Relaxed structures from a DFT study of the Σ31 (651)[-111] symmetric tilt grain boundary in fcc Al

They can include metastable forms and reference structures, such as a clean host or a free molecule. Learned potentials proposed many of the starting structures, and made any amorphous part.

The cleaved cell (Al110), relaxed in r2SCAN:
110
Lattice="6.9189 0 0 -2.3063 9.08 0 0 0 41.5712" pbc="T T F"
Al 4.671 6.297 6.494
Al -0.052 7.444 7.571
Al 2.317 5.967 7.751
Al 4.677 4.161 8.049
Al 0.007 2.581 8.381
Al 2.229 0.955 8.516
Al 2.26 8.48 8.82
Al 4.579 6.871 9.109
Al 0.024 5.233 9.241
Al 2.32 3.651 9.417
Al 4.558 1.973 9.705
Al -0.056 0.386 10.037
Al -0.033 7.852 10.335
Al 2.281 6.243 10.578
Al 4.621 4.633 10.808
Al 0.002 3.035 11.072
Al 2.289 1.426 11.281
Al 2.278 8.887 11.579
Al 4.594 7.265 11.831
Al -0.002 5.658 12.061
Al 2.304 4.045 12.29
Al 4.599 2.44 12.525
Al -0.011 0.83 12.804
Al -0.026 8.311 13.093
Al 2.293 6.686 13.35
Al 4.61 5.093 13.592
Al -0.004 3.478 13.85
Al 2.306 1.865 14.09
Al 4.599 0.249 14.338
Al 4.599 7.726 14.628
Al -0.008 6.124 14.878
Al 2.306 4.506 15.105
Al 4.609 2.899 15.33
Al -0.012 1.281 15.585
Al -0.029 8.75 15.903
Al 2.285 7.144 16.15
Al 4.603 5.546 16.394
Al 0.002 3.937 16.62
Al 2.311 2.307 16.852
Al 4.59 0.681 17.084
Al 4.583 8.172 17.455
Al -0.01 6.585 17.709
Al 2.305 4.965 17.921
Al 4.622 3.361 18.097
Al -0.004 1.72 18.308
Al 2.241 0.097 18.753
Al 2.263 7.575 19.003
Al 4.611 6.013 19.217
Al 0.015 4.408 19.411
Al 2.329 2.734 19.578
Al 4.601 1.11 19.73
Al 4.532 8.563 20.349
Al -0.021 7.026 20.619
Al 2.317 5.414 20.763
Al 4.618 3.816 20.852
Al 0.01 2.139 20.953
Al 1.976 0.352 22.049
Al 2.25 7.901 22.069
Al 0 4.731 22.22
Al 4.62 6.386 22.196
Al 4.545 1.486 22.279
Al 2.305 3.088 22.252
Al 0.053 2.202 23.554
Al 4.629 3.872 23.628
Al 2.326 5.511 23.662
Al 0.013 7.145 23.754
Al 4.536 8.624 23.984
Al 4.658 1.231 24.813
Al 2.359 2.847 24.922
Al 0.042 4.531 25.037
Al 4.647 6.128 25.183
Al 2.297 7.675 25.405
Al 2.271 0.183 25.669
Al 0.05 1.826 26.181
Al 4.667 3.488 26.382
Al 2.35 5.089 26.538
Al 0.025 6.693 26.758
Al 4.617 8.275 27.006
Al 4.635 0.781 27.431
Al 2.359 2.407 27.636
Al 0.05 4.054 27.839
Al 4.652 5.67 28.065
Al 2.336 7.259 28.292
Al 0.015 8.85 28.551
Al 0.035 1.372 28.88
Al 4.661 3.005 29.122
Al 2.347 4.613 29.327
Al 0.03 6.232 29.581
Al 4.639 7.823 29.871
Al 4.626 0.346 30.19
Al 2.343 1.953 30.413
Al 0.039 3.574 30.65
Al 4.646 5.19 30.894
Al 2.33 6.8 31.105
Al 0.015 8.408 31.393
Al 0.009 0.932 31.642
Al 4.642 2.566 31.898
Al 2.352 4.152 32.094
Al 0.03 5.77 32.352
Al 4.605 7.383 32.67
Al 2.271 8.973 32.997
Al 2.319 1.517 33.219
Al 0.033 3.146 33.434
Al 4.676 4.82 33.738
Al 2.343 6.368 33.844
Al -0.045 7.942 34.186
Al -0.004 0.531 34.352
Al 4.632 2.169 34.614
Al 2.363 3.791 34.817
Al 0.121 5.366 35.077
